Relaxed structures: amorphous Sn48Ga29In23 oxide

A learned potential made each cell by melting and quenching, and DFT then relaxed it at 0 K.

A cell of the glass, with its volume free (Ga10In8O61Sn17), relaxed in r2SCAN+rVV10:
96
Lattice="10.7379 0 0 0 10.7379 0 0 0 10.7379" pbc="T T T"
O 0.724 0.676 0.126
O 5.461 1.164 0.131
O 3.09 2.908 0.161
O 6.908 6.845 0.239
Sn 4.563 9.866 0.2
Ga 0.247 4.714 0.816
O 4.046 5.606 0.758
O 9.527 5.864 0.82
Ga 9.882 7.76 0.916
O 6.484 4.383 1.046
O 3.143 0.454 1.086
Ga 10.017 1.6 1.138
O 0.92 8.152 1.077
O 3.405 8.621 1.185
O 9.745 9.764 1.152
Sn 2.514 6.896 1.296
O 8.1 1.303 1.429
In 4.29 2.098 1.631
Sn 7.792 10.022 1.739
O 10.125 3.344 1.85
Sn 7.77 5.954 1.867
O 5.779 9.773 1.938
In 1.43 10.037 1.945
O 1.35 5.352 2.186
Ga 5.053 4.991 2.275
O 8.505 7.846 2.269
O 0.144 0.85 2.739
O 6.088 6.426 2.917
O 3.669 3.751 2.956
O 3.149 6.806 3.269
O 4.973 1.26 3.43
Ga 4.662 10.136 3.425
O 2.795 9.996 3.542
O 8.668 5.318 3.613
O 8.272 10.1 3.641
Sn 9.809 3.706 3.792
O 6.09 3.982 3.785
O 0.602 8.367 3.807
Sn 2.276 5.118 4.038
Ga 9.657 0.554 4.065
In 9.352 8.309 4.269
O 8.956 2.154 4.562
Sn 2.466 8.338 4.643
Sn 4.769 2.833 4.692
O 0.762 4.037 4.741
O 4.726 8.767 4.659
In 6.645 5.705 4.819
O 3.718 4.436 5.447
O 7.809 7.445 5.436
O 9.835 10.134 5.543
O 2.251 6.547 5.635
O 3.504 1.692 5.857
O 6.438 10.716 5.851
Sn 6.005 8.698 6.217
O 7.809 4.8 6.331
O 5.373 6.711 6.285
O 5.88 2.659 6.422
O 1.948 9.353 6.358
O 10.287 7.536 6.829
In 8.263 0.276 6.914
Sn 3.698 5.837 6.982
Ga 0.169 9.399 6.958
Sn 5.065 0.883 7.217
Ga 2.623 2.705 7.168
Sn 8.689 6.4 7.153
O 8.976 2.42 7.269
Ga 7.347 3.293 7.336
O 4.515 9.662 7.274
O 7.526 8.922 7.58
O 2.327 4.459 7.752
Ga 2.868 9.051 8.048
O 9.927 10.609 8.01
O 1.199 1.933 8.149
O 10.056 5.152 8.159
O 2.889 7.179 8.225
O 6.792 1.02 8.324
O 3.823 1.95 8.444
O 7.262 6.447 8.519
Sn 10.283 3.083 8.626
In 0.753 6.762 8.552
O 4.695 5.063 8.716
O 0.989 8.872 8.713
O 7.135 3.543 9.215
O 3.145 10.274 9.436
Sn 7.289 8.298 9.504
O 5.347 8.617 9.647
In 2.943 4.617 9.836
O 9.337 7.984 9.811
Sn 2.379 1.329 9.897
Sn 6.265 5.25 9.899
In 10.263 9.952 9.863
O 9.291 1.937 10.029
Sn 7.299 1.566 10.212
O 0.693 3.59 10.162
O 1.485 6.026 10.394
O 7.593 10.109 10.421

A cell of the glass, with its volume free (Ga11In9O66Sn18), relaxed in r2SCAN+rVV10:
104
Lattice="10.882 0 0 0 10.882 0 0 0 10.882" pbc="T T T"
O 5.423 5.094 0.124
Sn 8.116 9.495 0.185
O 3.267 7.059 0.391
Ga 3.795 1.002 0.547
Sn 9.954 4.918 0.573
Sn 1.391 7.687 0.614
O 0.795 9.628 0.597
O 1.047 4.091 0.695
Sn 4.838 8.586 0.774
O 3.414 10.003 0.806
O 8.495 0.778 0.962
O 6.797 7.745 1.006
O 10.594 6.782 1.221
Ga 6.798 5.885 1.317
O 6.176 10.205 1.258
O 4.996 2.211 1.388
O 9.297 3.283 1.536
Sn 6.89 1.848 1.602
O 0.228 1.023 1.699
O 8.958 9.4 1.997
Sn 1.369 2.705 2.148
O 2.812 1.175 2.252
Sn 1.649 10.317 2.311
O 8.45 5.723 2.439
O 1.751 8.205 2.582
Sn 9.473 0.476 2.811
O 5.545 5.653 2.849
O 4.737 8.334 2.845
O 6.95 3.406 2.901
O 3 3.98 2.861
In 9.304 7.574 2.882
O 0.237 4.295 3.138
Sn 6.358 9.691 3.23
O 7.389 0.591 3.295
Sn 8.99 3.959 3.429
Sn 4.924 3.796 3.478
O 10.875 10.179 3.657
O 7.284 8.067 3.855
O 2.902 10.141 3.863
Ga 1.775 4.825 3.988
O 1.511 1.994 4.116
O 9.459 2.085 4.146
O 4.86 1.919 4.247
Ga 5.857 6.872 4.217
Ga 3.184 1.08 4.272
Sn 3.016 8.198 4.252
O 2.473 6.342 4.67
O 9.751 7.76 4.884
O 5.48 10.297 4.923
O 9.345 5.071 5.093
Ga 6.196 1.142 5.443
O 4.499 4.495 5.444
O 4.657 7.747 5.389
O 6.873 5.975 5.477
In 10.813 9.445 5.632
O 7.217 2.792 5.681
O 1.508 4.156 5.736
Ga 8.51 6.729 5.801
O 7.838 0.147 5.962
O 2.745 0.724 6.048
O 1.837 8.681 5.976
Sn 8.915 1.815 6.248
In 1.096 2.013 6.196
Ga 10.676 4.793 6.343
O 10.495 0.493 6.413
Ga 5.377 9.161 6.438
In 6.194 4.403 6.674
In 2.852 5.439 6.723
O 10.238 3.133 6.954
O 5.316 1.056 7.093
O 7.017 8.614 7.079
O 0.617 6.177 7.184
O 10.145 8.778 7.526
O 8.657 6.302 7.601
O 4.053 9.661 7.631
In 8.542 10.076 7.845
Sn 3.454 0.782 7.906
O 3.459 7.038 7.883
Sn 2.316 8.651 7.924
O 2.121 2.318 8.019
O 8.38 1.359 8.254
O 6.286 3.289 8.372
O 5.895 5.729 8.444
Sn 10.28 7.006 8.614
O 1.82 10.474 8.675
In 7.029 7.413 8.788
In 6.335 1.263 8.893
O 3.048 4.696 8.865
O 1.139 7.793 9.445
O 7.084 10.144 9.479
In 1.459 3.517 9.596
O 10.639 5.236 9.604
Sn 4.209 6.123 9.634
O 4.457 0.947 9.667
O 10.661 2.159 9.83
Ga 6.678 4.269 9.843
O 5.182 7.947 9.784
O 8.78 7.938 9.836
O 9.661 10.581 9.901
Ga 8.962 1.595 10.076
Sn 0.692 0.349 10.184
O 7.287 2.49 10.549
O 7.996 5.261 10.75
O 2.129 1.66 10.776

A cell of the glass, with its volume free (Ga10In8O61Sn17), relaxed in r2SCAN+rVV10:
96
Lattice="10.7055 0 0 0 10.7055 0 0 0 10.7055" pbc="T T T"
O 7.14 5.614 0.044
Ga 3.653 7.463 0.243
O 9.604 10.674 0.307
O 8.23 2.48 0.484
O 7.199 8.939 0.468
O 9.776 7.765 0.62
O 3.535 3.503 0.674
O 4.159 9.115 0.87
O 1.612 0.208 1.028
Ga 0.803 7.139 1.247
Sn 5.888 10.226 1.167
O 0.495 3.002 1.416
O 4.327 6.394 1.61
O 1.756 5.516 1.773
O 4.361 0.692 1.935
In 6.227 5.583 2.042
Ga 2.999 10.029 2.009
O 8.787 4.405 2.119
Sn 10.525 0.165 2.188
O 6.088 3.531 2.181
O 1.659 8.5 2.161
O 7.06 0.711 2.317
Ga 9.058 7.831 2.339
Sn 7.846 2.539 2.473
In 4.128 2.676 2.476
Sn 0.088 4.617 2.554
O 7.498 7.051 2.731
O 10.42 6.621 2.847
Ga 3.187 5.889 3.021
O 9.445 9.44 3.023
O 5.888 9.415 3.212
O 9.549 1.651 3.32
O 2.551 1.938 3.635
O 3.588 4.264 3.739
O 3.329 9.544 3.807
Ga 6.392 7.887 3.942
O 0.981 10.557 3.891
O 5.428 6.277 4.045
Ga 6.425 0.257 4.064
Sn 1.472 8.584 4.173
O 7.208 2.109 4.443
O 0.676 4.298 4.38
O 2.389 6.808 4.423
Ga 2.3 3.38 4.841
Sn 2.847 0.425 4.934
O 4.929 0.955 5.047
O 7.962 4.698 5.268
Sn 8.997 1.389 5.399
O 0.123 7.945 5.539
O 7.641 10.448 5.488
In 0.855 5.961 5.741
O 7.041 7.725 5.684
Sn 6.29 5.687 5.787
O 2.406 1.898 6.2
Sn 5.882 2.301 6.233
O 5.059 4.079 6.185
O 2.357 9.512 6.224
O 10.363 0.324 6.313
O 10.117 2.901 6.262
O 2.242 4.462 6.373
O 7.733 2.178 6.935
O 4.801 6.581 6.977
Sn 8.78 4.193 7.059
Sn 7.362 9.18 7.07
In 0.377 9.293 7.171
O 10.322 5.509 7.421
O 5.444 9.61 7.376
In 0.83 1.837 7.493
In 3.666 8.357 7.54
O 7.236 5.466 7.593
O 2.137 6.869 7.573
Sn 3.542 5.107 7.662
O 4.947 1.785 7.917
O 8.391 10.339 8.496
O 0.651 0.035 8.684
Ga 4.92 0.098 8.678
O 7.506 7.899 8.659
O 10.316 8.086 8.718
O 8.443 3.525 8.926
O 4.955 4.605 9.026
Sn 0.692 6.346 8.979
O 3.343 9.902 9.021
Sn 6.242 6.304 9.066
O 2.092 4.778 9.153
O 0.141 2.615 9.315
O 4.605 7.358 9.399
In 9.091 1.432 9.546
O 2.688 1.88 9.527
Ga 2.003 0.166 9.888
In 4.717 2.678 9.872
Sn 8.838 8.954 10.004
O 5.734 0.768 10.205
O 1.857 7.367 10.4
Sn 1.643 3.365 10.536
O 10.51 5.297 10.539
Sn 8.749 4.369 10.689

A cell of the glass, with its volume free (Ga11In9O66Sn18), relaxed in r2SCAN+rVV10:
104
Lattice="11.0212 0 0 0 11.0212 0 0 0 11.0212" pbc="T T T"
O 5.969 3.114 0.16
O 10.748 5.773 0.229
O 10.528 1.298 0.337
O 7.006 5.776 0.448
In 8.891 10.968 0.553
O 1.55 10.662 0.67
Sn 4.177 2.55 0.802
O 2.775 6.876 0.852
Sn 7 7.814 1.044
O 8.817 3.45 1.211
Ga 7.117 4.09 1.303
Sn 1.248 1.489 1.378
O 3.356 4.324 1.39
O 7.177 9.791 1.417
In 1.283 5.09 1.546
O 9.063 7.792 1.64
In 2.298 8.904 1.606
O 4.253 9.783 1.57
In 4.482 5.982 1.823
O 0.506 3.255 1.976
O 3.203 1.57 2.257
O 8.724 0.553 2.506
O 5.977 7.201 2.62
O 5.98 4.524 2.738
O 5.916 1.097 2.815
In 9.716 2.372 2.921
O 0.325 0.823 3.028
Sn 4.24 0.041 3.152
O 0.424 8.548 3.171
Ga 7.33 10.529 3.195
O 2.564 10.016 3.439
O 3.424 7.158 3.532
O 0.803 5.674 3.62
Sn 9.546 7.705 3.562
O 8.871 5.773 3.723
O 7.875 3.028 3.822
O 5.583 9.586 3.985
Ga 5.117 7.759 4.193
O 8.41 9.153 4.277
Sn 0.819 10.459 4.337
Ga 6.474 1.923 4.429
Sn 7.11 4.799 4.458
Sn 1.645 7.274 4.51
O 10.55 3.136 4.82
O 7.316 0.361 4.961
O 4.441 0.797 5.111
Sn 10.241 5.064 5.225
O 6.189 6.436 5.167
O 10.5 7.165 5.259
O 10.242 0.068 5.431
O 1.594 0.93 5.539
O 1.511 9.016 5.622
O 6.037 3.264 5.692
Ga 8.646 10.29 5.902
O 4.555 8.145 6.022
O 8.387 4.756 6.084
In 5.5 10.187 6.054
Sn 10.973 1.834 6.352
Ga 3.107 0.698 6.468
O 4.056 5.071 6.5
O 1.987 6.79 6.455
O 10.814 5.436 7.137
Sn 5.395 6.585 7.064
Ga 2.839 8.547 7.108
O 7.186 10.205 7.129
O 1.152 3.167 7.23
In 10.901 7.667 7.274
O 9.413 9.145 7.316
O 3.728 10.189 7.271
O 9.302 1.75 7.355
In 7.991 3.276 7.494
Sn 4.845 3.449 7.481
O 3.616 1.88 7.723
Ga 2.676 5.539 7.739
O 6.202 4.952 8.066
O 6.903 7.48 8.054
O 6.31 2.271 8.265
O 1.335 8.721 8.324
O 3.756 7.135 8.36
O 1.183 0.661 8.582
Sn 7.906 9.157 8.667
Sn 1.963 2.517 8.925
O 3.361 4.092 8.85
O 9.838 6.917 9.013
Sn 10.752 5.113 9.156
O 1.557 6.015 9.177
O 8.804 4.26 9.298
In 7.477 5.949 9.444
O 6.632 10.368 9.719
O 0.201 3.327 9.819
Sn 1.061 10.127 9.805
Ga 6.438 1.44 9.912
Ga 2.575 7.419 9.989
O 3.117 9.276 10.044
O 9.927 9.707 10.167
O 8.218 1.462 10.261
O 8.075 7.932 10.328
Ga 9.556 2.753 10.643
O 4.842 0.874 10.71
Sn 4.918 9.842 10.72
O 2.448 2.225 10.843
Sn 10.097 7.684 10.895
O 5.385 7.896 10.887
O 0.962 8.294 10.932

A cell of the glass, with its volume free (Ga10In8O61Sn17), relaxed in r2SCAN+rVV10:
96
Lattice="10.6538 0 0 0 10.6538 0 0 0 10.6538" pbc="T T T"
O 4.149 8.487 0.293
Sn 0.039 9.893 0.295
O 1.465 3.05 0.63
Sn 8.51 1.81 0.702
Sn 5.24 4.543 0.747
O 7.237 4.034 0.776
O 7.041 8.739 0.837
O 4.873 0.7 1.022
O 9.11 5.933 1.077
O 1.807 9.381 1.126
O 1.286 6.122 1.235
Sn 5.604 7.555 1.427
O 10.245 0.839 1.631
O 4.083 6.017 1.692
Sn 3.583 9.962 1.669
O 9.863 8.843 1.89
O 7.202 1.409 2.165
Sn 10.396 6.974 2.212
Ga 8.174 4.861 2.272
In 0.629 2.731 2.403
O 9.189 3.138 2.391
O 4.854 3.551 2.473
Ga 5.158 1.697 2.565
Ga 2.428 5.748 2.733
O 6.65 6.46 2.82
O 3.339 0.856 2.995
O 4.603 8.75 3.026
O 1.414 4.313 3.479
In 10.056 10.249 3.473
O 1.243 7.068 3.571
O 7.18 4.165 3.692
O 9.293 5.883 3.653
Sn 7.857 2.281 3.896
Sn 5.416 5.068 4.005
O 0.548 1.57 4.135
O 3.508 5.418 4.239
O 1.366 9.736 4.204
O 5.938 1.608 4.286
In 7.739 7.432 4.62
O 9.58 8.491 4.613
O 8.711 0.626 4.768
Sn 2.362 0.723 4.784
O 6.73 9.279 5.095
O 3.182 2.562 5.23
Ga 2.319 4.259 5.215
Sn 4.759 8.75 5.203
O 5.724 6.697 5.27
Sn 0.931 8.087 5.303
O 8.91 3.189 5.399
Sn 9.737 5.052 5.466
O 4.086 0.048 5.702
O 2.951 7.874 5.65
Ga 10.521 2.154 5.831
O 5.6 3.993 5.798
Sn 5.023 2.023 6.014
O 0.616 3.841 5.994
O 8.079 5.983 6.182
Ga 7.631 10.505 6.156
O 0.195 6.475 6.306
O 1.203 0.837 6.516
O 2.82 5.189 6.789
O 6.827 1.43 6.881
Ga 6.432 5.315 6.893
O 0.416 8.908 7.107
Ga 3.672 6.869 7.155
O 4.997 8.325 7.181
O 9.628 1.577 7.377
O 8.484 9.819 7.659
Ga 10.276 10.456 7.714
O 4.211 2.273 7.826
O 4.982 5.66 8.027
O 7.388 4.299 8.222
In 10.217 7.288 8.2
In 2.161 1.183 8.345
Sn 8.12 2.477 8.266
Sn 3.519 4.221 8.431
O 1.734 3.149 8.477
O 2.919 7.853 8.585
Ga 4.305 9.09 8.789
O 8.208 7.415 8.922
O 10.036 5.342 9.005
O 5.916 10.015 9.032
O 3.457 0.024 9.334
O 0.56 0.213 9.259
Sn 7.574 9.171 9.617
In 5.116 1.289 9.664
O 2.365 5.36 9.658
O 7.106 1.782 9.812
O 9.465 2.9 9.91
Sn 0.683 4.14 9.884
In 8.028 5.538 9.919
O 0.241 8.078 10.031
O 4.454 3.36 10.072
O 8.831 10.534 10.362
In 2.244 7.357 10.465
O 6.037 6.201 10.584

A cell of the glass, with its volume free (Ga10In8O61Sn17), relaxed in r2SCAN+rVV10:
96
Lattice="10.8509 0 0 0 10.8509 0 0 0 10.8509" pbc="T T T"
O 3.247 0.396 0.041
O 8.831 2.89 0.069
O 6.382 7.211 0.34
O 2.818 8.265 0.327
O 6.113 4.062 0.448
In 10.546 4.137 0.507
O 8.834 5.319 0.862
O 0.877 5.836 0.976
O 10.211 8.378 1.019
O 1.119 2.264 1.254
O 5.401 9.716 1.328
Ga 3.398 9.835 1.255
O 9.709 0.46 1.39
Ga 7.675 3.891 1.415
Sn 5.358 5.794 1.457
In 2.957 3.02 2.146
O 1.435 10.145 2.233
O 3.753 4.916 2.425
Sn 0.406 0.928 2.647
O 4.594 1.977 2.641
O 10.734 4.084 2.601
Ga 9.3 8.449 2.613
O 6.86 5.186 2.693
O 8.039 2.683 2.777
O 4.859 7.171 2.878
O 7.516 8.079 2.933
Sn 0.602 5.908 3.032
O 1.969 7.388 2.96
O 3.739 9.709 3.123
Sn 5.703 8.982 3.225
O 9.832 6.912 3.472
O 6.292 0.008 3.616
Ga 9.508 3.338 3.69
Ga 2.077 9.099 3.692
O 9.501 9.965 3.654
In 8.094 0.845 3.911
O 1.861 1.827 3.868
Sn 3.449 6.234 4.006
O 10.062 1.634 4.127
In 7.846 6.307 4.21
Sn 4.922 1.277 4.404
O 1.795 5.155 4.424
O 9.193 4.605 4.901
O 0.814 9.143 5.113
O 3.107 7.988 5.228
O 5.843 8.625 5.2
O 3.56 0.082 5.484
O 6.561 1.893 5.469
O 3.935 2.631 5.589
O 4.462 5.605 5.575
Sn 9.718 9.51 5.602
O 8.768 7.746 5.829
Sn 2.164 1.715 5.882
O 8.369 0.047 5.954
O 7.093 5.483 6.049
Ga 1.624 7.955 6.345
Sn 4.406 9.191 6.396
Ga 3.895 4.206 6.536
Ga 8.447 4.328 6.54
O 0.588 0.748 6.582
O 0.51 6.635 6.762
O 2.187 3.611 7.112
Sn 7.099 1.001 7.194
Ga 6.045 6.265 7.318
O 8.293 2.74 7.444
O 5.4 10.722 7.437
O 10.313 9.152 7.511
Sn 9.475 7.093 7.601
O 4.776 7.558 7.613
O 2.522 9.088 7.583
O 9.633 5.041 7.75
O 5.058 4.674 7.977
In 0.92 4.986 8.052
Sn 1.002 10.375 8.132
O 2.587 0.895 8.376
O 7.564 6.82 8.42
O 8.037 0.642 8.931
O 5.397 2.068 9.025
Sn 4.403 0.366 9.212
Sn 9.265 2.229 9.15
O 1.945 6.496 9.164
O 0.271 3.392 9.416
O 10.707 0.784 9.463
O 10.144 6.99 9.529
In 3.824 7.461 9.473
O 4.979 9.339 9.594
Sn 4.811 3.858 9.817
O 0.711 9.392 9.906
In 1.753 1.867 10.138
O 8.126 9.106 10.403
O 4.356 5.738 10.499
In 8.281 6.83 10.47
O 3.182 3.232 10.729
Sn 0.969 7.485 10.692
Sn 9.827 10.089 10.732
Ga 6.336 9.033 10.81
